Relaxed structures from a DFT study of MeSO3H adsorbed on TiN(111), with a full layer of O in the places of the next N

They can include metastable forms and reference structures, such as a clean host or a free molecule. Learned potentials proposed many of the starting structures, and made any amorphous part.

A slab (CH4N36O27STi48), relaxed in r2SCAN+rVV10 with the first 48 atoms held:
117
Lattice="10.3475 0 0 -5.1737 8.9612 0 0 0 30" pbc="T T F"
O 1.725 0 5
O 6.898 0 5
O -0.862 1.494 5
O 4.311 1.494 5
O 1.725 2.987 5
O 6.898 2.987 5
O -0.862 4.481 5
O 4.311 4.481 5
O -3.449 5.974 5
O 1.725 5.974 5
O -0.862 7.468 5
O 4.311 7.468 5
Ti 3.449 0 5.95
Ti 8.623 0 5.95
Ti 0.862 1.494 5.95
Ti 6.036 1.494 5.95
Ti -1.725 2.987 5.95
Ti 3.449 2.987 5.95
Ti 0.862 4.481 5.95
Ti 6.036 4.481 5.95
Ti -1.725 5.974 5.95
Ti 3.449 5.974 5.95
Ti -4.311 7.468 5.95
Ti 0.862 7.468 5.95
N 0 0 7.17
N 5.174 0 7.17
N 2.587 1.494 7.17
N 7.761 1.494 7.17
N 0 2.987 7.17
N 5.174 2.987 7.17
N -2.587 4.481 7.17
N 2.587 4.481 7.17
N 0 5.974 7.17
N 5.174 5.974 7.17
N -2.587 7.468 7.17
N 2.587 7.468 7.17
Ti 1.725 0 8.389
Ti 6.898 0 8.389
Ti -0.862 1.494 8.389
Ti 4.311 1.494 8.389
Ti 1.725 2.987 8.389
Ti 6.898 2.987 8.389
Ti -0.862 4.481 8.389
Ti 4.311 4.481 8.389
Ti -3.449 5.974 8.389
Ti 1.725 5.974 8.389
Ti -0.862 7.468 8.389
Ti 4.311 7.468 8.389
N 8.631 0.001 9.615
N 0.862 1.488 9.617
N 6.041 1.497 9.617
N -1.715 2.976 9.599
N 3.457 3.002 9.598
N 0.863 4.486 9.617
N 6.036 4.487 9.615
N -1.728 5.981 9.614
N 3.454 5.978 9.615
N 0.849 7.47 9.598
N 6.033 7.464 9.607
N -1.73 8.959 9.616
Ti 2.608 1.532 10.776
Ti 7.789 1.49 10.838
Ti 0.001 2.966 10.835
Ti 5.166 3.006 10.833
Ti -2.566 4.451 10.771
Ti 2.607 4.485 10.834
Ti -0.016 5.998 10.834
Ti 2.55 7.472 10.772
Ti -0.02 8.952 10.83
Ti 5.195 6.009 10.895
Ti -2.637 7.48 10.874
Ti -5.138 8.926 10.877
N 1.752 0.051 12.015
N -3.415 5.927 12.012
N -0.853 7.463 12.05
N 4.252 7.475 12.014
N 4.311 1.504 12.061
N 9.477 1.498 12.055
N 1.734 2.99 12.064
N 6.908 2.986 12.062
N -0.861 4.471 12.062
N 4.321 4.498 12.055
N 1.718 5.981 12.062
N 1.715 8.958 12.062
Ti 0.839 1.453 13.19
Ti 6.058 4.526 13.226
Ti -1.769 5.986 13.209
Ti 3.479 6.017 13.226
Ti -1.745 8.925 13.177
Ti 3.49 8.929 13.223
Ti 3.497 3.072 13.28
Ti 6.043 1.502 13.366
Ti -1.725 3.013 13.365
Ti 0.867 4.495 13.368
Ti 0.889 7.482 13.356
O 5.175 0.002 14.227
O 7.753 1.501 14.22
O 0.001 2.996 14.223
O 5.18 2.971 14.229
O -2.583 4.486 14.241
O 2.57 4.48 14.23
O 0.006 5.976 14.223
O 2.588 7.472 14.242
O 2.593 1.498 14.339
O -0.001 0.002 14.366
O 5.177 5.98 14.377
O -2.582 7.47 14.352
Ti -4.301 7.471 14.953
H 2.524 1.334 15.312
H -1.317 7.372 16.705
O 2.132 0.623 16.759
O -4.116 7.411 16.832
S -3.222 8.42 17.612
C -1.68 7.572 17.712
H -0.995 8.232 18.242
H -1.833 6.652 18.271
O -3.755 8.627 18.914

A slab (CH4N36O27STi48), relaxed in r2SCAN+rVV10 with the first 48 atoms held:
117
Lattice="10.3475 0 0 -5.1737 8.9612 0 0 0 30" pbc="T T F"
O 1.725 0 5
O 6.898 0 5
O -0.862 1.494 5
O 4.311 1.494 5
O 1.725 2.987 5
O 6.898 2.987 5
O -0.862 4.481 5
O 4.311 4.481 5
O -3.449 5.974 5
O 1.725 5.974 5
O -0.862 7.468 5
O 4.311 7.468 5
Ti 3.449 0 5.95
Ti 8.623 0 5.95
Ti 0.862 1.494 5.95
Ti 6.036 1.494 5.95
Ti -1.725 2.987 5.95
Ti 3.449 2.987 5.95
Ti 0.862 4.481 5.95
Ti 6.036 4.481 5.95
Ti -1.725 5.974 5.95
Ti 3.449 5.974 5.95
Ti -4.311 7.468 5.95
Ti 0.862 7.468 5.95
N 0 0 7.17
N 5.174 0 7.17
N 2.587 1.494 7.17
N 7.761 1.494 7.17
N 0 2.987 7.17
N 5.174 2.987 7.17
N -2.587 4.481 7.17
N 2.587 4.481 7.17
N 0 5.974 7.17
N 5.174 5.974 7.17
N -2.587 7.468 7.17
N 2.587 7.468 7.17
Ti 1.725 0 8.389
Ti 6.898 0 8.389
Ti -0.862 1.494 8.389
Ti 4.311 1.494 8.389
Ti 1.725 2.987 8.389
Ti 6.898 2.987 8.389
Ti -0.862 4.481 8.389
Ti 4.311 4.481 8.389
Ti -3.449 5.974 8.389
Ti 1.725 5.974 8.389
Ti -0.862 7.468 8.389
Ti 4.311 7.468 8.389
N 3.447 0.006 9.615
N 8.629 0.002 9.615
N 0.865 1.494 9.606
N 6.022 1.494 9.595
N -1.718 2.988 9.613
N 3.445 2.983 9.617
N 0.863 4.474 9.616
N 6.036 4.483 9.617
N -1.718 5.965 9.593
N 3.457 5.987 9.595
N -4.313 7.475 9.615
N 0.863 7.471 9.617
Ti 5.165 0.022 10.836
Ti 7.721 1.496 10.784
Ti 5.167 2.969 10.829
Ti -2.564 4.486 10.828
Ti 2.61 4.518 10.786
Ti -0.013 5.958 10.818
Ti 5.162 5.998 10.829
Ti -2.565 7.434 10.786
Ti 2.612 7.468 10.831
Ti 0.026 0.049 10.882
Ti 2.539 1.498 10.88
Ti 0.029 2.943 10.873
N 9.447 1.498 12.025
N 1.744 3.023 12.03
N -0.865 4.491 12.047
N -3.422 8.921 12.022
N 6.891 0.009 12.058
N 4.317 1.496 12.061
N 6.887 2.985 12.055
N 4.308 4.494 12.059
N -3.438 5.971 12.058
N 1.737 5.983 12.053
N -0.861 7.459 12.061
N 4.31 7.464 12.06
Ti 3.417 0.007 13.213
Ti 8.637 0.041 13.201
Ti 3.416 2.997 13.214
Ti 8.623 2.962 13.178
Ti 0.897 4.475 13.183
Ti -4.287 7.502 13.204
Ti 6.05 4.489 13.327
Ti 0.861 7.482 13.329
Ti 6.036 1.506 13.362
Ti -1.723 6 13.37
Ti 3.456 5.982 13.39
O 5.187 0 14.23
O 5.187 2.991 14.23
O -2.58 4.486 14.232
O 2.585 4.491 14.239
O -0.006 5.972 14.229
O 5.168 5.964 14.231
O -2.587 7.464 14.242
O 2.581 7.458 14.232
O 7.76 1.501 14.252
O 2.609 1.489 14.393
O -0.04 3.058 14.415
O 5.171 8.951 14.371
Ti 0.862 1.499 14.817
H -0.413 3.763 15.808
H 8.117 1.691 16.38
O 0.559 1.715 16.762
O -0.526 3.906 16.811
C 8.391 1.793 17.434
S -0.388 2.565 17.553
H 8.474 0.82 17.916
H 7.683 2.43 17.961
O -0.005 2.784 18.896

A slab (CH4N36O27STi48), relaxed in r2SCAN+rVV10 with the first 48 atoms held:
117
Lattice="10.3475 0 0 -5.1737 8.9612 0 0 0 30" pbc="T T F"
O 1.725 0 5
O 6.898 0 5
O -0.862 1.494 5
O 4.311 1.494 5
O 1.725 2.987 5
O 6.898 2.987 5
O -0.862 4.481 5
O 4.311 4.481 5
O -3.449 5.974 5
O 1.725 5.974 5
O -0.862 7.468 5
O 4.311 7.468 5
Ti 3.449 0 5.95
Ti 8.623 0 5.95
Ti 0.862 1.494 5.95
Ti 6.036 1.494 5.95
Ti -1.725 2.987 5.95
Ti 3.449 2.987 5.95
Ti 0.862 4.481 5.95
Ti 6.036 4.481 5.95
Ti -1.725 5.974 5.95
Ti 3.449 5.974 5.95
Ti -4.311 7.468 5.95
Ti 0.862 7.468 5.95
N 0 0 7.17
N 5.174 0 7.17
N 2.587 1.494 7.17
N 7.761 1.494 7.17
N 0 2.987 7.17
N 5.174 2.987 7.17
N -2.587 4.481 7.17
N 2.587 4.481 7.17
N 0 5.974 7.17
N 5.174 5.974 7.17
N -2.587 7.468 7.17
N 2.587 7.468 7.17
Ti 1.725 0 8.389
Ti 6.898 0 8.389
Ti -0.862 1.494 8.389
Ti 4.311 1.494 8.389
Ti 1.725 2.987 8.389
Ti 6.898 2.987 8.389
Ti -0.862 4.481 8.389
Ti 4.311 4.481 8.389
Ti -3.449 5.974 8.389
Ti 1.725 5.974 8.389
Ti -0.862 7.468 8.389
Ti 4.311 7.468 8.389
N 8.628 0.002 9.613
N 0.862 1.488 9.615
N 6.036 1.492 9.617
N -1.716 2.975 9.6
N 3.46 3.001 9.598
N 0.865 4.482 9.618
N 6.038 4.489 9.615
N -1.728 5.979 9.617
N 3.456 5.979 9.614
N -4.314 7.474 9.607
N 0.846 7.467 9.6
N -1.731 8.956 9.616
Ti 2.61 1.531 10.768
Ti 7.779 1.494 10.842
Ti -0.004 2.971 10.834
Ti 5.177 3.016 10.835
Ti -2.564 4.444 10.784
Ti 2.619 4.489 10.827
Ti -0.018 5.985 10.841
Ti 2.547 7.47 10.771
Ti -0.021 8.944 10.829
Ti 5.209 6.018 10.878
Ti -2.639 7.463 10.875
Ti -5.154 8.932 10.891
N 1.764 0.057 12.008
N 4.302 4.48 12.049
N -3.417 5.928 12.015
N 4.246 7.468 12.005
N -0.851 1.478 12.06
N 4.312 1.508 12.056
N 1.734 2.99 12.059
N 6.907 2.986 12.068
N -0.864 4.475 12.071
N 1.711 5.981 12.058
N -0.856 7.478 12.054
N 1.72 8.956 12.066
Ti 0.88 1.443 13.239
Ti 6.007 4.525 13.178
Ti -1.751 6.044 13.197
Ti 3.47 6.017 13.202
Ti 3.498 8.926 13.244
Ti -1.773 8.958 13.224
Ti -1.667 2.915 13.268
Ti 6.054 1.509 13.355
Ti 3.441 2.979 13.359
Ti 0.855 4.493 13.362
Ti 0.886 7.492 13.364
O 5.181 0.009 14.219
O 2.595 1.495 14.241
O 7.752 1.487 14.232
O 0.018 2.995 14.231
O 5.168 2.986 14.232
O 2.581 4.473 14.225
O 0.004 5.975 14.224
O 2.588 7.457 14.242
O 5.155 5.987 14.335
O -2.59 7.492 14.35
O -2.587 4.482 14.359
O -5.137 8.915 14.352
Ti 6.044 7.413 15.026
H -2.662 4.609 15.319
O -3.428 5.985 16.513
H 4.269 5.101 16.713
O 5.366 7.676 16.887
S 5.986 6.464 17.572
C 4.685 5.284 17.703
H 5.115 4.375 18.119
H 3.935 5.692 18.378
O -3.805 6.726 18.852

A slab (CH4N36O27STi48), relaxed in rev-vdW-DF2 with the first 48 atoms held:
117
Lattice="10.362 0 0 -5.181 8.9737 0 0 0 30.042" pbc="T T F"
O 1.727 0 5.007
O 6.908 0 5.007
O -0.863 1.496 5.007
O 4.317 1.496 5.007
O 1.727 2.991 5.007
O 6.908 2.991 5.007
O -0.863 4.487 5.007
O 4.317 4.487 5.007
O -3.454 5.982 5.007
O 1.727 5.982 5.007
O -0.863 7.479 5.007
O 4.317 7.479 5.007
Ti 3.454 0 5.958
Ti 8.635 0 5.958
Ti 0.863 1.496 5.958
Ti 6.045 1.496 5.958
Ti -1.727 2.991 5.958
Ti 3.454 2.991 5.958
Ti 0.863 4.487 5.958
Ti 6.045 4.487 5.958
Ti -1.727 5.982 5.958
Ti 3.454 5.982 5.958
Ti -4.317 7.479 5.958
Ti 0.863 7.479 5.958
N 0 0 7.18
N 5.181 0 7.18
N 2.591 1.496 7.18
N 7.772 1.496 7.18
N 0 2.991 7.18
N 5.181 2.991 7.18
N -2.591 4.487 7.18
N 2.591 4.487 7.18
N 0 5.982 7.18
N 5.181 5.982 7.18
N -2.591 7.479 7.18
N 2.591 7.479 7.18
Ti 1.727 0 8.401
Ti 6.908 0 8.401
Ti -0.863 1.496 8.401
Ti 4.317 1.496 8.401
Ti 1.727 2.991 8.401
Ti 6.908 2.991 8.401
Ti -0.863 4.487 8.401
Ti 4.317 4.487 8.401
Ti -3.454 5.982 8.401
Ti 1.727 5.982 8.401
Ti -0.863 7.479 8.401
Ti 4.317 7.479 8.401
N 3.452 0.007 9.627
N 8.642 0.002 9.627
N 0.866 1.497 9.62
N 6.031 1.496 9.608
N -1.72 2.992 9.625
N 3.45 2.987 9.63
N 0.864 4.481 9.628
N 6.044 4.489 9.63
N -1.72 5.973 9.607
N 3.461 5.995 9.609
N -4.319 7.485 9.628
N 0.865 7.481 9.63
Ti 5.174 0.02 10.85
Ti 7.734 1.498 10.8
Ti 5.175 2.975 10.845
Ti -2.57 4.492 10.842
Ti 2.612 4.522 10.801
Ti -0.011 5.968 10.835
Ti 5.172 6.004 10.843
Ti -2.57 7.447 10.801
Ti 2.613 7.48 10.845
Ti 0.024 0.045 10.892
Ti 2.547 1.5 10.892
Ti 0.027 2.952 10.885
N 9.465 1.501 12.042
N 1.744 3.024 12.048
N -3.429 8.938 12.039
N 6.901 0.008 12.073
N 4.322 1.498 12.076
N 6.897 2.99 12.069
N -0.866 4.497 12.063
N 4.315 4.499 12.074
N -3.444 5.98 12.072
N 1.739 5.991 12.068
N -0.862 7.471 12.075
N 4.316 7.475 12.074
Ti 3.423 0.004 13.231
Ti 8.647 0.043 13.218
Ti 3.422 3.005 13.232
Ti 8.633 2.965 13.196
Ti 0.9 4.481 13.203
Ti -4.29 7.511 13.221
Ti 6.057 4.495 13.349
Ti 0.862 7.492 13.35
Ti 6.043 1.508 13.373
Ti -1.724 6.005 13.378
Ti 3.462 5.993 13.4
O 5.193 0.001 14.258
O 7.773 1.503 14.278
O 5.193 2.996 14.257
O -2.584 4.491 14.258
O 2.589 4.497 14.265
O -0.005 5.981 14.255
O 5.177 5.974 14.258
O -2.591 7.476 14.265
O 2.586 7.472 14.259
O 2.614 1.491 14.419
O -0.041 3.061 14.449
O 5.179 8.964 14.394
Ti 0.865 1.499 14.862
H -0.438 3.743 15.85
H 8.112 1.63 16.41
O 0.559 1.696 16.817
O -0.578 3.886 16.863
C 8.377 1.726 17.475
S -0.419 2.533 17.611
H 8.477 0.743 17.951
H 7.649 2.35 18.008
O -0.047 2.755 18.97

A slab (CH4N36O27STi48), relaxed in vdW-DF2 with the first 48 atoms held:
117
Lattice="10.6041 0 0 -5.3021 9.1834 0 0 0 30.744" pbc="T T F"
O 1.768 0 5.124
O 7.069 0 5.124
O -0.883 1.531 5.124
O 4.418 1.531 5.124
O 1.768 3.061 5.124
O 7.069 3.061 5.124
O -0.883 4.592 5.124
O 4.418 4.592 5.124
O -3.535 6.122 5.124
O 1.768 6.122 5.124
O -0.883 7.653 5.124
O 4.418 7.653 5.124
Ti 3.534 0 6.098
Ti 8.837 0 6.098
Ti 0.883 1.531 6.098
Ti 6.186 1.531 6.098
Ti -1.768 3.061 6.098
Ti 3.534 3.061 6.098
Ti 0.883 4.592 6.098
Ti 6.186 4.592 6.098
Ti -1.768 6.122 6.098
Ti 3.534 6.122 6.098
Ti -4.418 7.653 6.098
Ti 0.883 7.653 6.098
N 0 0 7.348
N 5.302 0 7.348
N 2.651 1.531 7.348
N 7.953 1.531 7.348
N 0 3.061 7.348
N 5.302 3.061 7.348
N -2.651 4.592 7.348
N 2.651 4.592 7.348
N 0 6.122 7.348
N 5.302 6.122 7.348
N -2.651 7.653 7.348
N 2.651 7.653 7.348
Ti 1.768 0 8.597
Ti 7.069 0 8.597
Ti -0.883 1.531 8.597
Ti 4.418 1.531 8.597
Ti 1.768 3.061 8.597
Ti 7.069 3.061 8.597
Ti -0.883 4.592 8.597
Ti 4.418 4.592 8.597
Ti -3.535 6.122 8.597
Ti 1.768 6.122 8.597
Ti -0.883 7.653 8.597
Ti 4.418 7.653 8.597
N 0.886 1.531 9.837
N 6.171 1.531 9.826
N -1.764 3.062 9.849
N -1.761 6.114 9.825
N 3.542 6.135 9.827
N 3.534 0.004 9.852
N 8.84 0.001 9.852
N 3.533 3.059 9.854
N 0.884 4.588 9.852
N 6.185 4.593 9.858
N -4.418 7.657 9.853
N 0.884 7.655 9.858
Ti 5.297 0.033 11.106
Ti 7.899 1.53 11.053
Ti 0.038 3.002 11.147
Ti 5.297 3.032 11.1
Ti -2.62 4.605 11.095
Ti 2.683 4.642 11.058
Ti -0.023 6.1 11.088
Ti 5.279 6.148 11.098
Ti -2.623 7.607 11.059
Ti 2.682 7.643 11.1
Ti 0.035 0.065 11.155
Ti 2.586 1.534 11.156
N 9.667 1.534 12.302
N 1.794 3.111 12.309
N 7.059 3.054 12.35
N -0.885 4.599 12.341
N 1.781 6.127 12.349
N -3.503 9.134 12.304
N 7.062 0.012 12.352
N 4.423 1.533 12.359
N 4.412 4.606 12.354
N -3.521 6.122 12.353
N -0.888 7.641 12.358
N 4.416 7.651 12.356
Ti 3.492 0.019 13.529
Ti 8.858 0.043 13.513
Ti 8.849 3.033 13.49
Ti 3.493 3.062 13.527
Ti 0.912 4.57 13.498
Ti -4.4 7.701 13.519
Ti 6.199 4.603 13.623
Ti 0.879 7.665 13.624
Ti 6.185 1.543 13.771
Ti 3.536 6.125 13.802
Ti -1.77 6.152 13.778
O 5.322 0.009 14.571
O 7.947 1.539 14.594
O 5.322 3.058 14.572
O -2.637 4.607 14.572
O 2.651 4.607 14.584
O -0.018 6.118 14.571
O 5.287 6.115 14.572
O -2.65 7.647 14.586
O 2.65 7.637 14.573
O 0.011 0.02 14.71
O 2.641 1.53 14.738
O -0.019 3.092 14.751
Ti 0.881 1.535 15.256
H -0.469 3.911 16.308
H 8.281 1.764 16.79
O 0.511 1.757 17.256
O -0.585 4.019 17.301
C 8.514 1.849 17.853
S -0.47 2.612 18.038
H 8.574 0.871 18.326
H 7.804 2.495 18.367
O -0.135 2.832 19.417

A slab (CH4N36O27STi48), relaxed in rev-vdW-DF2 with the first 48 atoms held:
117
Lattice="10.362 0 0 -5.181 8.9737 0 0 0 30.042" pbc="T T F"
O 1.727 0 5.007
O 6.908 0 5.007
O -0.863 1.496 5.007
O 4.317 1.496 5.007
O 1.727 2.991 5.007
O 6.908 2.991 5.007
O -0.863 4.487 5.007
O 4.317 4.487 5.007
O -3.454 5.982 5.007
O 1.727 5.982 5.007
O -0.863 7.479 5.007
O 4.317 7.479 5.007
Ti 3.454 0 5.958
Ti 8.635 0 5.958
Ti 0.863 1.496 5.958
Ti 6.045 1.496 5.958
Ti -1.727 2.991 5.958
Ti 3.454 2.991 5.958
Ti 0.863 4.487 5.958
Ti 6.045 4.487 5.958
Ti -1.727 5.982 5.958
Ti 3.454 5.982 5.958
Ti -4.317 7.479 5.958
Ti 0.863 7.479 5.958
N 0 0 7.18
N 5.181 0 7.18
N 2.591 1.496 7.18
N 7.772 1.496 7.18
N 0 2.991 7.18
N 5.181 2.991 7.18
N -2.591 4.487 7.18
N 2.591 4.487 7.18
N 0 5.982 7.18
N 5.181 5.982 7.18
N -2.591 7.479 7.18
N 2.591 7.479 7.18
Ti 1.727 0 8.401
Ti 6.908 0 8.401
Ti -0.863 1.496 8.401
Ti 4.317 1.496 8.401
Ti 1.727 2.991 8.401
Ti 6.908 2.991 8.401
Ti -0.863 4.487 8.401
Ti 4.317 4.487 8.401
Ti -3.454 5.982 8.401
Ti 1.727 5.982 8.401
Ti -0.863 7.479 8.401
Ti 4.317 7.479 8.401
N 8.64 0.002 9.627
N 0.863 1.491 9.628
N 6.045 1.494 9.63
N -1.718 2.979 9.612
N 3.465 3.005 9.61
N 0.866 4.488 9.631
N 6.046 4.495 9.627
N -1.731 5.987 9.629
N 3.461 5.987 9.626
N -4.319 7.485 9.62
N 0.847 7.478 9.612
N -1.733 8.969 9.629
Ti 2.613 1.533 10.787
Ti -0.004 2.978 10.849
Ti 5.184 3.017 10.849
Ti -2.568 4.451 10.802
Ti 2.619 4.494 10.842
Ti 2.551 7.481 10.788
Ti -0.018 8.958 10.844
Ti 7.787 1.498 10.855
Ti -0.016 5.992 10.855
Ti 5.213 6.024 10.888
Ti -2.639 7.475 10.886
Ti -5.162 8.946 10.9
N 1.763 0.052 12.026
N -3.425 5.941 12.032
N 4.258 7.478 12.024
N -0.853 1.481 12.074
N 4.318 1.509 12.072
N 1.735 2.994 12.075
N 6.915 2.991 12.083
N -0.865 4.483 12.086
N 4.309 4.487 12.063
N 1.714 5.989 12.073
N -0.857 7.488 12.069
N 1.724 8.969 12.08
Ti 6.018 4.529 13.194
Ti -1.753 6.048 13.215
Ti 3.472 6.026 13.219
Ti -1.775 8.972 13.243
Ti 0.884 1.448 13.256
Ti -1.671 2.92 13.288
Ti 3.497 8.938 13.26
Ti 6.061 1.511 13.368
Ti 3.447 2.986 13.374
Ti 0.857 4.498 13.375
Ti 0.882 7.5 13.38
O 5.187 0.008 14.246
O 2.596 1.496 14.267
O 7.765 1.489 14.259
O 0.015 2.997 14.258
O 5.176 2.993 14.26
O 2.587 4.481 14.253
O 0.002 5.984 14.252
O 2.593 7.469 14.267
O -2.592 4.489 14.383
O 5.163 5.996 14.358
O -2.593 7.5 14.374
O -5.145 8.926 14.375
Ti 6.052 7.425 15.062
H 7.686 4.625 15.354
O -3.418 5.969 16.552
H 4.267 5.094 16.739
O 5.385 7.679 16.935
S 6.003 6.448 17.622
C 4.682 5.267 17.74
H 5.108 4.345 18.155
H 3.927 5.681 18.419
O -3.803 6.7 18.918

A slab (CH4N36O27STi48), relaxed in vdW-DF2 with the first 48 atoms held:
117
Lattice="10.6041 0 0 -5.3021 9.1834 0 0 0 30.744" pbc="T T F"
O 1.768 0 5.124
O 7.069 0 5.124
O -0.883 1.531 5.124
O 4.418 1.531 5.124
O 1.768 3.061 5.124
O 7.069 3.061 5.124
O -0.883 4.592 5.124
O 4.418 4.592 5.124
O -3.535 6.122 5.124
O 1.768 6.122 5.124
O -0.883 7.653 5.124
O 4.418 7.653 5.124
Ti 3.534 0 6.098
Ti 8.837 0 6.098
Ti 0.883 1.531 6.098
Ti 6.186 1.531 6.098
Ti -1.768 3.061 6.098
Ti 3.534 3.061 6.098
Ti 0.883 4.592 6.098
Ti 6.186 4.592 6.098
Ti -1.768 6.122 6.098
Ti 3.534 6.122 6.098
Ti -4.418 7.653 6.098
Ti 0.883 7.653 6.098
N 0 0 7.348
N 5.302 0 7.348
N 2.651 1.531 7.348
N 7.953 1.531 7.348
N 0 3.061 7.348
N 5.302 3.061 7.348
N -2.651 4.592 7.348
N 2.651 4.592 7.348
N 0 6.122 7.348
N 5.302 6.122 7.348
N -2.651 7.653 7.348
N 2.651 7.653 7.348
Ti 1.768 0 8.597
Ti 7.069 0 8.597
Ti -0.883 1.531 8.597
Ti 4.418 1.531 8.597
Ti 1.768 3.061 8.597
Ti 7.069 3.061 8.597
Ti -0.883 4.592 8.597
Ti 4.418 4.592 8.597
Ti -3.535 6.122 8.597
Ti 1.768 6.122 8.597
Ti -0.883 7.653 8.597
Ti 4.418 7.653 8.597
N -1.758 3.049 9.835
N 3.545 3.075 9.833
N -4.422 7.662 9.841
N 0.867 7.652 9.835
N 8.839 0.001 9.85
N 0.884 1.527 9.852
N 6.185 1.528 9.857
N 0.887 4.592 9.857
N 6.188 4.599 9.853
N -1.771 6.125 9.854
N 3.54 6.127 9.851
N -1.773 9.18 9.853
Ti 2.681 1.576 11.035
Ti -2.624 4.545 11.049
Ti 2.601 7.654 11.035
Ti 7.971 1.532 11.105
Ti -0.004 3.044 11.099
Ti 5.299 3.091 11.103
Ti 2.692 4.597 11.096
Ti -0.017 6.137 11.112
Ti 5.346 6.18 11.149
Ti -2.718 7.646 11.149
Ti -0.025 9.156 11.098
Ti -5.279 9.148 11.173
N 1.813 0.066 12.292
N 4.416 1.547 12.349
N 4.412 4.594 12.343
N -3.497 6.065 12.301
N -0.881 7.661 12.349
N 4.342 7.652 12.289
N -0.873 1.516 12.354
N 1.781 3.063 12.352
N 7.078 3.061 12.362
N -0.887 4.584 12.366
N 1.756 6.131 12.351
N 1.76 9.173 12.359
Ti 6.152 4.649 13.498
Ti -1.803 6.2 13.519
Ti 3.568 6.17 13.52
Ti -1.828 9.169 13.542
Ti 0.896 1.468 13.561
Ti -1.699 2.973 13.615
Ti 3.592 9.147 13.565
Ti 6.206 1.552 13.677
Ti 3.516 3.043 13.746
Ti 0.874 4.604 13.688
Ti 0.914 7.682 13.751
O 5.313 0.004 14.554
O 2.661 1.534 14.584
O 7.941 1.526 14.565
O 0.018 3.073 14.566
O 5.286 3.06 14.566
O 2.648 4.578 14.561
O 0.012 6.131 14.559
O 2.648 7.642 14.582
O -2.649 4.587 14.696
O 5.292 6.155 14.678
O -2.675 7.677 14.694
O -5.258 9.12 14.698
Ti 6.192 7.605 15.41
H 7.885 4.697 15.665
O -3.498 6.058 16.946
H 4.382 5.28 17.275
O 5.604 7.859 17.33
S 6.219 6.607 18.04
C 4.833 5.466 18.248
H 5.238 4.55 18.674
H 4.126 5.931 18.932
O -3.779 6.887 19.32
